Relaxed surfaces of La2HgO2 (I4/mmm)

Miller indices refer to the conventional cell with roughly a = 4.0 Å, c = 14.0 Å. A slab's termination, or an adsorbate's site, needn't be the most stable one. Unless it was free, the lattice is the bulk crystal's, which may come from another functional.

A (001) slab (2 Hg, 4 La and 4 O atoms), relaxed in r2SCAN with the first 4 atoms held:
10
Lattice="4.1718 0 0 0 4.1718 0 0 0 26.4274" pbc="T T F"
Hg 0 0 12.198
La 2.086 2.086 14.23
O 2.086 0 15.402
O 0 2.086 15.402
La 0 0 7.932
O 2.086 0 8.921
O 0 2.086 8.921
La 2.086 2.086 10.231
La 0 0 16.53
Hg 2.086 2.086 18.481

A (001) slab (4 Hg, 8 La and 8 O atoms), relaxed in r2SCAN:
20
Lattice="4.1718 0 0 0 8.3436 0 0 0 28.4597" pbc="T T F"
Hg 0 0 7.903
La 2.086 2.035 9.893
La 2.086 6.308 9.893
O 2.086 4.172 10.853
O 2.086 0 11.011
O 0 2.074 10.952
O 0 6.269 10.952
La 0 0 12.246
La 0 4.172 12.168
Hg 2.086 2.153 14.23
Hg 2.086 6.19 14.23
La 0 0 16.214
La 0 4.172 16.292
O 2.086 0 17.449
O 0 2.074 17.508
O 0 6.269 17.508
O 2.086 4.172 17.607
La 2.086 2.035 18.566
La 2.086 6.308 18.566
Hg 0 0 20.557

A (107) slab (7 Hg, 14 La and 14 O atoms), relaxed in r2SCAN:
35
Lattice="4.1718 0 0 -2.0859 15.9463 0 0 0 27.0105" pbc="T T F"
La 0 3.517 7.899
O 0 5.792 8.224
Hg 0 12.609 8.588
O 2.086 3.854 8.806
La 2.086 6.23 9.182
O 0 1.886 9.532
La 2.086 15.435 9.514
Hg 0 8.96 10.258
O 0 15.906 10.419
La 2.086 2.345 10.78
La 2.086 11.644 11.173
O 2.086 14.037 11.352
Hg 0 5.089 11.758
O 0 12.172 12.221
La 0 14.555 12.47
La 2.086 7.861 12.868
O 2.086 10.249 13.076
Hg 0 1.333 13.505
O 0 8.363 13.935
La 0 10.751 14.142
La 2.086 4.057 14.541
O 2.086 6.441 14.79
Hg 2.086 13.523 15.253
O 0 4.576 15.658
La 0 6.968 15.837
La 2.086 0.321 16.23
O 2.086 2.707 16.591
Hg 2.086 9.653 16.752
O 0 0.78 17.479
La 0 3.177 17.497
La 0 12.383 17.828
O 0 14.759 18.205
Hg 2.086 6.003 18.422
O 2.086 12.82 18.787
La 2.086 15.095 19.111

A (105) slab (12 Hg, 24 La and 24 O atoms), relaxed in r2SCAN:
60
Lattice="4.1718 0 0 0 24.4835 0 0 0 28.7463" pbc="T T F"
Hg 0 24.284 8.062
La 0 15.239 8.435
O 2.086 5.096 8.499
O 0 17.542 8.498
La 2.086 2.758 8.585
La 0 5.709 9.341
O 2.086 15.68 9.284
La 2.086 18.09 9.396
O 0 3.342 9.456
Hg 0 20.993 10.089
Hg 2.086 8.505 10.173
O 0 13.776 10.232
O 2.086 1.652 10.598
La 0 11.368 10.585
La 2.086 23.722 10.746
O 2.086 12.028 11.446
La 2.086 14.418 11.408
La 0 2.252 11.666
O 0 24.362 11.703
Hg 2.086 5.148 12.137
Hg 0 17.258 12.055
O 0 10.333 12.657
La 0 7.926 12.832
O 2.086 22.606 12.813
La 2.086 20.224 12.85
La 2.086 10.981 13.658
O 2.086 8.604 13.817
O 0 20.845 13.846
La 0 23.234 13.83
Hg 0 13.82 14.194
Hg 2.086 1.58 14.552
O 0 6.796 14.929
La 2.086 16.65 14.917
O 2.086 19.039 14.901
La 0 4.419 15.089
La 2.086 7.474 15.914
O 0 17.277 15.934
La 0 19.66 15.896
O 2.086 5.067 16.089
Hg 0 10.252 16.609
Hg 2.086 22.625 16.692
O 2.086 15.522 17.043
La 2.086 13.148 17.081
La 0 0.982 17.338
O 0 3.372 17.3
La 0 16.161 18
O 0 13.748 18.148
La 2.086 4.032 18.162
O 2.086 1.624 18.514
Hg 0 6.895 18.573
Hg 2.086 18.89 18.657
O 2.086 12.058 19.29
La 2.086 9.691 19.406
La 0 21.793 19.35
O 0 24.203 19.463
O 0 10.304 20.247
La 0 12.642 20.161
O 2.086 22.342 20.248
La 2.086 0.161 20.311
Hg 2.086 15.599 20.684

A (105) slab (6 Hg, 12 La and 12 O atoms), relaxed in r2SCAN with the first 12 atoms held:
30
Lattice="4.1718 0 0 -2.0859 12.2418 0 0 0 28.2002" pbc="T T F"
O 2.086 12.143 11.643
Hg 2.086 5.133 12.189
O 0 10.366 12.735
La 0 7.975 12.828
La 2.086 10.98 13.734
O 2.086 8.589 13.827
Hg 2.086 1.579 14.373
O 0 6.811 14.919
La 0 4.42 15.012
La 2.086 7.425 15.918
O 2.086 5.034 16.011
Hg 0 10.267 16.558
Hg 2.086 12.154 7.98
La 2.086 2.846 8.54
O 2.086 5.19 8.509
La 0 5.791 9.347
O 0 3.424 9.423
Hg 2.086 8.725 10.082
O 2.086 1.683 10.52
La 0 11.499 10.672
La 0 2.264 11.599
La 0 0.941 17.201
O 0 3.323 17.199
La 2.086 3.978 18.078
O 2.086 1.563 18.351
Hg 0 6.799 18.544
La 2.086 9.575 19.312
O 2.086 11.979 19.349
La 2.086 0.205 20.217
O 0 10.155 20.188

A (1 1 10) slab (9 Hg, 18 La and 18 O atoms), relaxed in r2SCAN:
45
Lattice="5.8998 0 0 0 16.0821 0 0 0 26.0211" pbc="T T F"
La 0 3.54 7.86
Hg 2.95 13.05 8.381
O 1.388 5.24 8.455
O 4.512 5.24 8.455
La 2.95 0.641 8.989
La 0 6.849 9.09
O 1.463 2.432 9.267
O 4.436 2.432 9.267
Hg 0 10.436 9.586
La 2.95 4.294 9.929
La 0 13.953 10.15
O 1.466 15.798 10.484
O 4.433 15.798 10.484
Hg 2.95 7.819 10.784
La 0 1.565 11.066
La 2.95 11.248 11.313
O 1.494 13.116 11.746
O 4.406 13.116 11.746
Hg 0 5.049 11.927
La 2.95 14.979 12.246
La 0 8.601 12.595
Hg 2.95 2.404 13.011
O 1.486 10.445 13.011
O 4.414 10.445 13.011
La 0 12.289 13.426
La 2.95 5.911 13.775
Hg 0 15.842 14.095
O 1.494 7.774 14.275
O 4.406 7.774 14.275
La 2.95 9.642 14.708
La 0 3.243 14.955
Hg 2.95 13.071 15.237
O 1.466 5.093 15.537
O 4.433 5.093 15.537
La 0 6.937 15.871
La 2.95 0.514 16.092
Hg 0 10.454 16.435
O 1.463 2.376 16.754
O 4.436 2.376 16.754
La 0 14.041 16.931
La 2.95 4.167 17.032
Hg 2.95 7.84 17.64
O 1.388 15.65 17.566
O 4.512 15.65 17.566
La 0 1.268 18.161
